Relaxed structures from a DFT study of interstitial O at the metastable form of the coincidence interface of IrAl(110) with O-terminated α-quartz SiO2(0001)

They can include metastable forms and reference structures, such as a clean host or a free molecule. Learned potentials proposed many of the starting structures, and made any amorphous part.

A periodic cell (Al64Ir64O), relaxed in r2SCAN:
129
Lattice="11.9744 0 0 0 11.9744 0 0 0 11.9744" pbc="T T T"
Al 1.499 1.493 1.483
Al 4.493 1.492 1.485
Al 7.487 1.493 1.483
Al 10.48 1.498 1.485
Al 1.511 4.488 1.47
Al 4.493 4.487 1.481
Al 7.475 4.488 1.469
Al 10.48 4.514 1.481
Al 1.511 7.49 1.47
Al 4.493 7.491 1.481
Al 7.476 7.49 1.47
Al 10.48 7.464 1.481
Al 1.499 10.485 1.483
Al 4.493 10.486 1.485
Al 7.487 10.485 1.483
Al 10.48 10.48 1.485
Ir 0.073 5.989 2.913
Ir 8.913 5.989 2.912
Ir 0 0.002 2.984
Ir 2.994 0.002 2.983
Ir 5.992 0.002 2.983
Ir 8.986 0.002 2.984
Ir 0.013 2.991 2.97
Ir 3.002 2.988 2.978
Ir 5.984 2.988 2.978
Ir 8.973 2.991 2.97
Ir 3.02 5.989 2.967
Ir 5.967 5.989 2.967
Ir 0.013 8.988 2.97
Ir 3.002 8.99 2.978
Ir 5.984 8.99 2.978
Ir 8.973 8.988 2.97
Al 10.48 4.419 4.393
Al 10.48 7.56 4.392
Al 1.494 1.501 4.483
Al 4.493 1.492 4.478
Al 7.491 1.501 4.483
Al 10.48 1.507 4.493
Al 1.544 4.484 4.46
Al 4.493 4.499 4.487
Al 7.442 4.485 4.46
Al 1.544 7.494 4.46
Al 4.493 7.479 4.487
Al 7.442 7.494 4.46
Al 1.495 10.477 4.483
Al 4.493 10.486 4.478
Al 7.491 10.477 4.483
Al 10.48 10.471 4.493
O 10.48 5.99 5.268
Ir 0.001 0.002 5.974
Ir 2.994 0.002 5.976
Ir 5.992 0.002 5.976
Ir 8.985 0.002 5.974
Ir 0.012 3.026 5.979
Ir 3.006 2.978 5.978
Ir 5.979 2.978 5.978
Ir 8.972 3.025 5.979
Ir 3.075 5.989 6.001
Ir 5.912 5.989 6.001
Ir 0.013 8.953 5.979
Ir 3.006 9 5.978
Ir 5.98 9.001 5.978
Ir 8.974 8.952 5.979
Ir 0.353 5.989 6.051
Ir 8.633 5.989 6.052
Al 1.495 1.499 7.469
Al 4.493 1.489 7.474
Al 7.491 1.498 7.469
Al 10.48 1.511 7.456
Al 1.559 4.469 7.514
Al 4.493 4.485 7.481
Al 7.427 4.469 7.514
Al 10.48 4.504 7.484
Al 1.559 7.509 7.514
Al 4.493 7.493 7.481
Al 7.427 7.51 7.514
Al 10.48 7.475 7.484
Al 1.495 10.48 7.469
Al 4.493 10.489 7.474
Al 7.491 10.48 7.469
Al 10.48 10.467 7.456
Ir 2.992 0.002 8.97
Ir 5.993 0.002 8.97
Ir 8.987 0.002 8.964
Ir 11.973 0.002 8.964
Ir 0.005 2.991 8.971
Ir 3.003 2.984 8.981
Ir 5.982 2.984 8.981
Ir 8.981 2.991 8.971
Ir 0.007 5.989 8.976
Ir 3.015 5.989 9
Ir 5.971 5.989 9
Ir 8.979 5.989 8.975
Ir 0.005 8.987 8.971
Ir 3.003 8.995 8.981
Ir 5.983 8.995 8.981
Ir 8.981 8.987 8.971
Al 1.493 1.495 10.466
Al 4.493 1.487 10.472
Al 7.493 1.495 10.466
Al 10.48 1.499 10.462
Al 1.498 4.491 10.465
Al 4.493 4.482 10.479
Al 7.488 4.491 10.465
Al 10.48 4.499 10.456
Al 1.498 7.487 10.465
Al 4.493 7.496 10.479
Al 7.488 7.487 10.465
Al 10.48 7.479 10.456
Al 1.493 10.483 10.466
Al 4.493 10.491 10.472
Al 7.493 10.483 10.466
Al 10.48 10.479 10.462
Ir 0.003 5.989 11.935
Ir 8.984 5.989 11.934
Ir 0 0.002 11.961
Ir 2.993 0.002 11.963
Ir 5.993 0.002 11.963
Ir 8.986 0.002 11.961
Ir 0.001 2.995 11.961
Ir 2.996 2.99 11.963
Ir 5.99 2.99 11.963
Ir 8.985 2.996 11.961
Ir 2.999 5.989 11.962
Ir 5.986 5.989 11.962
Ir 0.001 8.983 11.961
Ir 2.996 8.988 11.963
Ir 5.99 8.988 11.963
Ir 8.985 8.983 11.961

A periodic cell (Al63Ir63O73Si30), relaxed in r2SCAN with the first 38 atoms held:
229
Lattice="0 8.4671 0 -14.9678 0 0 -0.5957 -0.9874 24.3808" pbc="T T T"
Al -13.239 5.797 0.033
Ir -11.657 3.868 0.146
Al -4.309 5.951 0.081
Ir -5.744 3.912 0.221
Ir -14.895 3.961 0.208
Ir -8.651 4.042 0.193
Ir -2.749 4.044 0.239
Ir -8.664 8.09 0.151
Ir -14.698 8.233 0.214
Ir -11.919 8.235 0.2
Ir -2.847 8.153 0.22
Ir -5.692 8.268 0.215
Si -12.256 1.557 21.5
Si -9.775 5.786 21.554
Si -14.774 5.717 21.72
Si -7.332 1.705 21.752
Si -2.222 1.683 21.795
Si -4.748 5.97 21.777
O -13.635 0.93 21.986
O -1.036 4.882 22.315
O -11.019 5.281 22.415
O -5.954 1.797 22.627
O -8.52 5.962 22.594
O -3.39 6.124 22.657
O -8.517 1.455 22.835
O -11.308 1.643 22.833
O -3.344 1.231 22.923
O -0.981 1.627 22.895
O -5.862 5.511 22.922
O -13.757 5.891 22.994
Al -14.227 0.885 23.607
Al -2.142 5.131 23.638
Al -4.931 0.855 23.801
Al -7.631 5.021 23.814
Al -10.921 5.033 24.148
Al -10.831 0.613 24.221
Al -1.972 0.691 24.34
Al -7.91 0.736 24.374
Al -13.244 3.765 2.092
Al -10.244 3.793 2.134
Al -10.272 8.017 2.075
Al -1.273 8.023 2.148
Ir -14.775 1.714 2.204
Ir -11.75 1.673 2.185
Ir -8.781 1.664 2.152
Ir -5.782 1.69 2.216
Ir -2.789 1.68 2.195
Al -7.266 3.804 2.174
Al -4.271 3.783 2.196
Al -1.304 3.816 2.23
Ir -14.751 5.908 2.189
Ir -11.769 5.903 2.157
Ir -8.785 5.919 2.181
Ir -5.788 5.916 2.197
Ir -2.774 5.939 2.24
Al -13.283 8.045 2.215
Al -7.263 8.012 2.168
Al -4.282 8.044 2.225
Al -10.29 1.682 4.232
Al -7.279 1.685 4.248
Al -13.277 5.917 4.237
Al -10.267 5.92 4.23
Al -7.294 5.922 4.25
Al -13.263 1.693 4.252
Al -4.279 1.689 4.277
Al -1.295 1.693 4.261
Ir -14.753 3.797 4.31
Ir -11.773 3.805 4.274
Ir -8.78 3.785 4.273
Ir -5.783 3.804 4.303
Ir -2.793 3.806 4.317
Al -4.287 5.927 4.261
Al -1.275 5.929 4.278
Ir -14.77 8.047 4.31
Ir -11.77 8.018 4.28
Ir -8.785 8.04 4.276
Ir -5.787 8.03 4.308
Ir -2.777 8.038 4.324
Ir -8.785 5.903 6.345
Ir -14.767 1.682 6.403
Ir -11.773 1.677 6.358
Ir -8.789 1.689 6.351
Ir -5.782 1.682 6.373
Ir -2.787 1.696 6.391
Al -13.271 3.802 6.426
Al -10.286 3.796 6.397
Al -7.274 3.8 6.396
Al -4.302 3.803 6.432
Al -1.276 3.803 6.423
Ir -14.763 5.926 6.379
Ir -11.779 5.914 6.356
Ir -5.782 5.917 6.375
Ir -2.79 5.915 6.38
Al -13.276 8.036 6.432
Al -10.282 8.034 6.382
Al -7.289 8.036 6.412
Al -4.268 8.043 6.426
Al -1.304 8.047 6.463
Ir -8.808 8.044 8.423
Al -13.262 1.717 8.501
Al -10.294 1.686 8.504
Al -7.291 1.679 8.466
Al -4.29 1.69 8.536
Ir -11.746 3.797 8.46
Ir -8.75 3.814 8.475
Ir -5.829 3.819 8.515
Ir -2.802 3.811 8.468
Ir -14.798 3.854 8.498
Al -13.27 5.906 8.53
Al -10.287 5.926 8.46
Al -7.299 5.949 8.486
Al -4.272 5.946 8.512
Al -1.331 5.955 8.521
Ir -14.75 8.018 8.519
Ir -11.769 8.039 8.467
Ir -5.778 8.048 8.457
Ir -2.811 8.061 8.498
Al -1.3 1.683 8.575
Ir -8.83 1.582 10.498
Ir -14.695 1.678 10.525
Ir -5.8 1.67 10.519
Ir -11.775 5.797 10.514
Ir -14.827 5.926 10.54
Ir -5.819 5.961 10.49
Ir -8.815 6.051 10.497
Al -7.284 -0.386 10.645
Ir -11.721 1.754 10.587
Ir -2.768 6.026 10.58
Ir -2.911 1.582 10.655
Al -10.129 3.849 10.678
Al -4.253 3.89 10.675
Ir -13.212 -0.424 10.77
Ir -1.307 3.733 10.831
Ir -7.355 3.772 10.879
Al -13.214 3.706 11.239
Al -10.489 7.886 11.215
Al -1.24 -0.346 11.306
Al -4.389 7.844 11.336
Al -7.247 5.768 12.526
Al -10.049 1.632 12.61
Al -4.566 1.63 12.626
Al -13.159 6.043 12.72
O -14.948 6.076 12.708
Al -1.067 2.212 12.866
Al -1.643 5.37 12.891
O -10.423 -0.076 13.043
O -13.095 4.187 13.035
O -4.82 -0.094 13.134
O -1.127 0.292 13.085
O -7.557 4.125 13.113
O -2.135 3.805 13.725
O -6.893 6.83 13.818
O -14.767 2.43 14.04
O -9.543 2.536 13.954
O -4.407 2.557 14.031
O -2.233 6.574 14.04
O -12.222 6.688 14.009
Si -5.863 -0.551 14.356
Si -13.749 3.581 14.446
Si -8.479 3.653 14.38
Si -11.202 7.834 14.409
Si -1.407 7.867 14.484
Si -3.414 3.578 14.746
O -6.666 0.761 14.857
O -9.268 4.95 14.929
O -11.972 0.631 15.036
O -14.503 4.836 15.139
O -4.266 4.89 15.127
O -2.233 0.496 15.35
O -15.105 7.396 15.416
O -10.045 7.377 15.442
O -12.596 3.092 15.474
O -7.471 3.154 15.543
O -4.988 7.382 15.596
Si -6.943 1.744 16.116
O -2.767 2.979 16.099
Si -9.521 6.007 16.119
Si -12.076 1.741 16.201
Si -14.604 6.054 16.194
Si -4.516 6 16.27
Si -2.2 1.545 16.572
O -10.623 1.965 16.869
O -5.577 1.969 16.95
O -13.166 6.309 16.88
O -8.147 6.27 16.926
O -8.084 1.142 17.093
O -0.71 1.744 17.12
O -10.652 5.458 17.132
O -3.163 6.28 17.084
O -5.644 5.512 17.321
O -13.109 1.25 17.353
O -0.668 5.589 17.362
O -3.189 1.025 17.737
Si -9.485 1.384 17.862
Si -12.048 5.725 17.895
Si -7.089 5.705 18.004
Si -2.066 5.774 18.138
Si -14.493 1.431 18.16
Si -4.669 1.483 18.19
O -9.918 -0.043 18.48
O -12.499 4.311 18.533
O -7.544 4.268 18.575
O -5.354 0.209 18.878
O -2.553 4.41 18.869
O -14.866 0.088 18.984
O -9.308 2.429 19.084
O -11.867 6.799 19.085
O -14.396 2.652 19.211
O -4.535 2.683 19.264
O -7.018 6.717 19.273
O -1.931 6.895 19.284
Si -10.851 -0.574 19.691
Si -8.473 3.638 19.732
Si -13.345 3.741 19.783
Si -3.557 3.76 19.948
Si -6.232 -0.543 19.983
Si -0.963 -0.528 20.027
O -11.639 0.674 20.307
O -9.445 4.751 20.35
O -14.144 4.963 20.453
O -4.52 4.863 20.639
O -7.251 0.473 20.704
O -1.938 0.607 20.655
O -12.408 3.051 20.893
O -7.539 3.08 20.939
O -9.981 7.234 20.87
O -2.675 3.048 21.112
O -5.214 7.356 21.121
O -15.191 7.197 21.241

A periodic cell (Al63Ir63O73Si30), relaxed in r2SCAN with the first 38 atoms held:
229
Lattice="0 8.4671 0 -14.9678 0 0 -0.5957 -0.9874 24.3808" pbc="T T T"
Al -13.239 5.797 0.033
Ir -11.657 3.868 0.146
Al -4.309 5.951 0.081
Ir -5.744 3.912 0.221
Ir -14.895 3.961 0.208
Ir -8.651 4.042 0.193
Ir -2.749 4.044 0.239
Ir -8.664 8.09 0.151
Ir -14.698 8.233 0.214
Ir -11.919 8.235 0.2
Ir -2.847 8.153 0.22
Ir -5.692 8.268 0.215
Si -12.256 1.557 21.5
Si -9.775 5.786 21.554
Si -14.774 5.717 21.72
Si -7.332 1.705 21.752
Si -2.222 1.683 21.795
Si -4.748 5.97 21.777
O -13.635 0.93 21.986
O -1.036 4.882 22.315
O -11.019 5.281 22.415
O -5.954 1.797 22.627
O -8.52 5.962 22.594
O -3.39 6.124 22.657
O -8.517 1.455 22.835
O -11.308 1.643 22.833
O -3.344 1.231 22.923
O -0.981 1.627 22.895
O -5.862 5.511 22.922
O -13.757 5.891 22.994
Al -14.227 0.885 23.607
Al -2.142 5.131 23.638
Al -4.931 0.855 23.801
Al -7.631 5.021 23.814
Al -10.921 5.033 24.148
Al -10.831 0.613 24.221
Al -1.972 0.691 24.34
Al -7.91 0.736 24.374
Ir -8.778 1.66 2.149
Al -13.243 3.763 2.091
Al -10.245 3.789 2.135
Al -10.271 8.013 2.075
Al -1.273 8.019 2.149
Ir -14.776 1.712 2.2
Ir -11.75 1.669 2.179
Ir -5.777 1.686 2.215
Ir -2.788 1.677 2.195
Al -7.263 3.799 2.175
Al -4.27 3.78 2.198
Al -1.303 3.813 2.231
Ir -14.751 5.905 2.188
Ir -11.768 5.902 2.154
Ir -8.783 5.915 2.179
Ir -5.784 5.912 2.198
Ir -2.772 5.936 2.242
Al -13.284 8.04 2.215
Al -7.261 8.007 2.168
Al -4.279 8.039 2.226
Al -13.266 1.688 4.242
Al -10.287 1.677 4.219
Al -7.271 1.679 4.241
Al -13.276 5.912 4.238
Al -10.27 5.911 4.229
Al -7.291 5.914 4.247
Al -4.275 1.684 4.28
Al -1.296 1.688 4.259
Ir -14.753 3.793 4.31
Ir -11.773 3.8 4.268
Ir -8.776 3.777 4.27
Ir -5.778 3.797 4.307
Ir -2.791 3.801 4.322
Al -4.282 5.92 4.265
Al -1.274 5.924 4.282
Ir -14.771 8.041 4.307
Ir -11.769 8.013 4.274
Ir -8.783 8.032 4.273
Ir -5.782 8.022 4.307
Ir -2.776 8.032 4.327
Ir -11.771 1.67 6.332
Ir -8.78 1.678 6.333
Ir -8.781 5.891 6.339
Ir -14.769 1.669 6.388
Ir -5.777 1.673 6.372
Ir -2.783 1.687 6.396
Al -13.265 3.795 6.43
Al -10.286 3.789 6.393
Al -7.276 3.79 6.404
Al -4.295 3.791 6.445
Al -1.272 3.794 6.431
Ir -14.766 5.92 6.385
Ir -11.785 5.903 6.354
Ir -5.779 5.906 6.374
Ir -2.785 5.904 6.389
Al -13.276 8.024 6.432
Al -10.293 8.016 6.383
Al -7.28 8.023 6.405
Al -4.261 8.035 6.432
Al -1.301 8.037 6.471
Al -10.26 1.668 8.427
Al -10.279 5.923 8.43
Ir -8.791 8.024 8.407
Al -13.262 1.711 8.454
Al -7.283 1.672 8.457
Al -4.28 1.68 8.548
Ir -14.785 3.817 8.482
Ir -11.725 3.78 8.465
Ir -8.751 3.804 8.488
Ir -5.824 3.806 8.517
Ir -2.788 3.793 8.49
Al -13.289 5.891 8.537
Al -7.293 5.932 8.483
Al -4.274 5.93 8.507
Al -1.306 5.942 8.537
Ir -14.76 8.032 8.528
Ir -11.79 8.03 8.466
Ir -5.773 8.038 8.457
Ir -2.807 8.05 8.511
Al -1.302 1.676 8.595
Ir -11.698 1.53 10.392
Ir -8.845 1.537 10.47
Ir -14.636 1.717 10.516
Ir -5.803 1.655 10.517
Ir -11.737 5.79 10.472
Ir -5.824 5.945 10.489
Ir -8.814 6.031 10.494
Al -7.287 -0.407 10.637
Ir -14.83 5.908 10.586
Ir -2.807 6.023 10.576
Ir -2.898 1.585 10.685
Al -4.259 3.873 10.666
Al -10.139 3.824 10.793
Ir -13.283 7.986 10.837
Ir -7.403 3.751 10.892
Ir -1.24 3.767 10.869
Al -10.434 7.873 11.249
Al -1.172 -0.355 11.289
Al -4.402 7.853 11.325
Al -12.961 3.643 11.388
O -11.268 2.901 12.054
Al -7.248 5.778 12.518
Al -4.585 1.628 12.633
Al -12.92 6.104 12.593
Al -9.978 1.738 12.669
Al -1.966 5.243 12.784
Al -1.123 2.237 12.861
O -10.465 0.025 13.034
O -4.833 -0.101 13.139
O -1.08 0.305 13.084
O -7.499 4.136 13.127
O -13.25 4.355 13.082
O -2.281 3.731 13.738
O -6.918 6.845 13.816
O -14.816 2.485 14.031
O -1.985 6.504 13.976
O -12.207 6.738 14.018
O -9.32 2.427 14.078
O -4.547 2.522 14.078
Si -11.187 -0.573 14.415
Si -5.883 -0.544 14.361
Si -8.367 3.653 14.428
Si -13.834 3.652 14.477
Si -1.334 7.879 14.47
Si -3.527 3.512 14.791
O -6.68 0.758 14.889
O -9.227 4.928 14.94
O -11.957 0.675 15.065
O -4.288 4.885 15.148
O -14.611 4.881 15.174
O -2.246 0.436 15.341
O -10.015 7.382 15.405
O -15.041 7.463 15.431
O -12.657 3.134 15.471
O -7.323 3.23 15.592
O -4.995 7.371 15.589
Si -6.922 1.765 16.136
O -2.847 2.906 16.119
Si -9.507 6.012 16.102
Si -12.105 1.796 16.212
Si -14.608 6.103 16.225
Si -4.535 6.001 16.289
Si -2.226 1.487 16.572
O -10.664 2.034 16.902
O -13.149 6.306 16.872
O -8.145 6.285 16.931
O -5.558 1.93 16.983
O -8.115 1.21 17.078
O -0.737 1.741 17.102
O -10.647 5.468 17.109
O -3.165 6.279 17.075
O -13.139 1.274 17.347
O -5.646 5.525 17.356
O -0.662 5.679 17.412
O -3.185 0.948 17.752
Si -9.512 1.419 17.861
Si -12.035 5.721 17.89
Si -7.104 5.705 18.017
Si -14.524 1.439 18.154
Si -4.652 1.442 18.216
Si -2.084 5.795 18.157
O -9.938 -0.022 18.457
O -12.5 4.31 18.524
O -7.56 4.263 18.571
O -5.357 0.177 18.894
O -2.557 4.412 18.862
O -14.899 0.089 18.969
O -9.323 2.427 19.11
O -11.855 6.792 19.081
O -14.42 2.663 19.201
O -4.501 2.65 19.28
O -7.044 6.705 19.297
O -1.982 6.901 19.319
Si -10.846 -0.571 19.682
Si -8.477 3.636 19.74
Si -13.352 3.74 19.774
Si -6.249 -0.556 19.998
Si -0.98 -0.529 20.029
Si -3.549 3.756 19.953
O -11.641 0.666 20.311
O -9.449 4.749 20.354
O -14.143 4.964 20.452
O -4.519 4.861 20.636
O -7.261 0.473 20.706
O -1.945 0.613 20.654
O -12.414 3.045 20.88
O -7.532 3.082 20.939
O -9.97 7.232 20.855
O -2.662 3.057 21.118
O -5.226 7.355 21.133
O -15.19 7.196 21.232

A periodic cell (Al63Ir63O73Si30), relaxed in r2SCAN with the first 38 atoms held:
229
Lattice="0 8.4671 0 -14.9678 0 0 -0.5957 -0.9874 24.3808" pbc="T T T"
Al -13.239 5.797 0.033
Ir -11.657 3.868 0.146
Al -4.309 5.951 0.081
Ir -5.744 3.912 0.221
Ir -14.895 3.961 0.208
Ir -8.651 4.042 0.193
Ir -2.749 4.044 0.239
Ir -8.664 8.09 0.151
Ir -14.698 8.233 0.214
Ir -11.919 8.235 0.2
Ir -2.847 8.153 0.22
Ir -5.692 8.268 0.215
Si -12.256 1.557 21.5
Si -9.775 5.786 21.554
Si -14.774 5.717 21.72
Si -7.332 1.705 21.752
Si -2.222 1.683 21.795
Si -4.748 5.97 21.777
O -13.635 0.93 21.986
O -1.036 4.882 22.315
O -11.019 5.281 22.415
O -5.954 1.797 22.627
O -8.52 5.962 22.594
O -3.39 6.124 22.657
O -8.517 1.455 22.835
O -11.308 1.643 22.833
O -3.344 1.231 22.923
O -0.981 1.627 22.895
O -5.862 5.511 22.922
O -13.757 5.891 22.994
Al -14.227 0.885 23.607
Al -2.142 5.131 23.638
Al -4.931 0.855 23.801
Al -7.631 5.021 23.814
Al -10.921 5.033 24.148
Al -10.831 0.613 24.221
Al -1.972 0.691 24.34
Al -7.91 0.736 24.374
Al -13.24 3.765 2.092
Al -10.238 3.792 2.134
Al -10.267 8.016 2.076
Al -1.269 8.022 2.148
Ir -14.768 1.715 2.2
Ir -11.74 1.673 2.182
Ir -8.774 1.664 2.153
Ir -5.776 1.689 2.218
Ir -2.784 1.679 2.195
Al -7.259 3.804 2.176
Al -4.266 3.782 2.199
Al -1.299 3.815 2.231
Ir -14.745 5.908 2.188
Ir -11.762 5.902 2.155
Ir -8.777 5.918 2.181
Ir -5.778 5.916 2.201
Ir -2.767 5.939 2.245
Al -13.276 8.043 2.213
Al -7.258 8.01 2.167
Al -4.276 8.043 2.226
Al -13.249 1.693 4.244
Al -10.276 1.681 4.232
Al -13.267 5.917 4.237
Al -10.259 5.92 4.231
Al -7.283 5.921 4.247
Al -7.272 1.685 4.251
Al -4.27 1.69 4.278
Al -1.284 1.694 4.256
Ir -14.742 3.797 4.309
Ir -11.76 3.804 4.271
Ir -8.769 3.784 4.275
Ir -5.772 3.803 4.312
Ir -2.783 3.803 4.321
Al -4.272 5.923 4.269
Al -1.265 5.925 4.285
Ir -14.758 8.047 4.304
Ir -11.759 8.018 4.277
Ir -8.774 8.039 4.277
Ir -5.778 8.028 4.31
Ir -2.765 8.037 4.331
Ir -11.758 1.675 6.35
Ir -8.764 5.904 6.344
Ir -14.746 1.68 6.386
Ir -8.775 1.686 6.36
Ir -5.77 1.682 6.377
Ir -2.769 1.708 6.394
Al -13.252 3.806 6.415
Al -10.27 3.794 6.396
Al -7.262 3.795 6.401
Al -1.264 3.805 6.439
Ir -14.745 5.927 6.385
Ir -11.766 5.915 6.352
Ir -5.775 5.913 6.381
Ir -2.772 5.891 6.396
Al -13.264 8.032 6.437
Al -10.275 8.036 6.381
Al -7.278 8.039 6.414
Al -4.259 8.036 6.407
Al -1.267 8.038 6.448
Al -4.282 3.802 6.454
Ir -11.73 3.802 8.445
Al -10.253 5.925 8.425
Ir -8.796 8.047 8.427
Ir -2.785 8.024 8.418
Al -13.224 1.71 8.484
Al -10.298 1.684 8.52
Al -7.276 1.676 8.495
Al -4.278 1.678 8.508
Al -1.262 1.678 8.526
Ir -14.747 3.832 8.482
Ir -8.73 3.808 8.481
Ir -5.822 3.796 8.546
Ir -2.78 3.803 8.539
Al -7.275 5.942 8.5
Al -4.285 5.93 8.495
Ir -14.732 8.034 8.542
Ir -11.76 8.031 8.469
Ir -5.76 8.051 8.458
Al -13.293 5.912 8.563
Al -1.258 5.944 8.552
Ir -8.835 1.594 10.514
Ir -2.794 1.598 10.482
Ir -14.672 1.685 10.49
Ir -11.702 5.805 10.462
Ir -8.793 6.045 10.496
Ir -5.782 5.983 10.53
Ir -2.806 5.96 10.518
Al -7.308 -0.386 10.602
Ir -5.751 1.647 10.583
Ir -11.742 1.794 10.613
Al -10.115 3.848 10.669
Al -4.265 3.824 10.709
Ir -14.831 5.972 10.694
Ir -13.164 -0.409 10.845
Ir -1.248 3.738 10.89
Ir -7.35 3.79 10.901
Al -13.301 3.772 11.216
Al -10.468 7.914 11.217
O -2.802 -0.395 11.429
Al -0.935 -0.317 11.48
Al -4.605 7.954 11.486
Al -7.271 5.79 12.528
Al -10.11 1.677 12.606
Al -12.914 6.112 12.582
Al -1.755 5.236 12.77
Al -0.97 2.319 12.906
Al -5.483 1.679 12.969
O -13.083 4.312 13.029
O -10.39 -0.048 13.066
O -1.008 0.443 13.192
O -7.57 4.151 13.165
O -4.942 -0.075 13.26
O -2.227 3.773 13.764
O -1.932 6.579 13.872
O -7.03 6.831 13.896
O -9.589 2.579 13.959
O -4.616 2.697 14.001
O -12.231 6.754 14.029
O -14.716 2.559 14.105
Si -11.205 -0.561 14.42
Si -8.553 3.713 14.393
Si -5.975 7.876 14.437
Si -1.343 -0.535 14.496
Si -13.702 3.724 14.454
O -6.662 0.901 14.735
Si -3.531 3.586 14.743
O -9.344 5.008 14.933
O -11.976 0.732 14.998
O -14.496 4.999 15.063
O -4.247 4.986 15.136
O -2.33 0.407 15.371
O -12.566 3.223 15.499
O -10.084 7.442 15.496
O -15.077 7.514 15.484
O -7.547 3.21 15.572
O -5.155 7.401 15.726
Si -7.014 1.798 16.108
O -2.933 2.901 16.076
Si -9.555 6.058 16.141
Si -12.112 1.82 16.183
Si -14.607 6.131 16.207
Si -4.568 6.017 16.337
Si -2.303 1.499 16.565
O -10.676 1.991 16.903
O -5.651 1.962 16.945
O -13.181 6.336 16.922
O -8.152 6.283 16.918
O -8.156 1.106 17.007
O -0.819 1.752 17.112
O -3.211 6.337 17.122
O -10.662 5.493 17.169
O -13.197 1.31 17.275
O -0.713 5.613 17.315
O -5.669 5.452 17.367
O -3.275 0.978 17.739
Si -9.527 1.364 17.848
Si -12.065 5.732 17.927
Si -7.128 5.689 18.018
Si -14.563 1.456 18.121
Si -2.089 5.79 18.137
Si -4.738 1.479 18.194
O -9.951 -0.068 18.456
O -12.518 4.305 18.526
O -7.604 4.25 18.553
O -2.584 4.41 18.835
O -14.893 0.102 18.949
O -5.445 0.214 18.868
O -9.295 2.382 19.081
O -11.894 6.789 19.131
O -14.443 2.67 19.178
O -4.568 2.691 19.246
O -7.054 6.691 19.292
O -1.923 6.883 19.299
Si -10.859 -0.581 19.698
Si -8.498 3.615 19.735
Si -13.373 3.733 19.772
Si -3.573 3.756 19.934
Si -6.271 -0.562 19.997
Si -0.956 -0.524 20.025
O -11.626 0.678 20.308
O -9.466 4.727 20.358
O -14.16 4.958 20.446
O -4.522 4.862 20.635
O -7.279 0.452 20.726
O -1.934 0.603 20.657
O -12.43 3.039 20.871
O -7.533 3.07 20.92
O -9.961 7.229 20.854
O -2.681 3.035 21.081
O -5.216 7.349 21.102
O -15.166 7.201 21.225
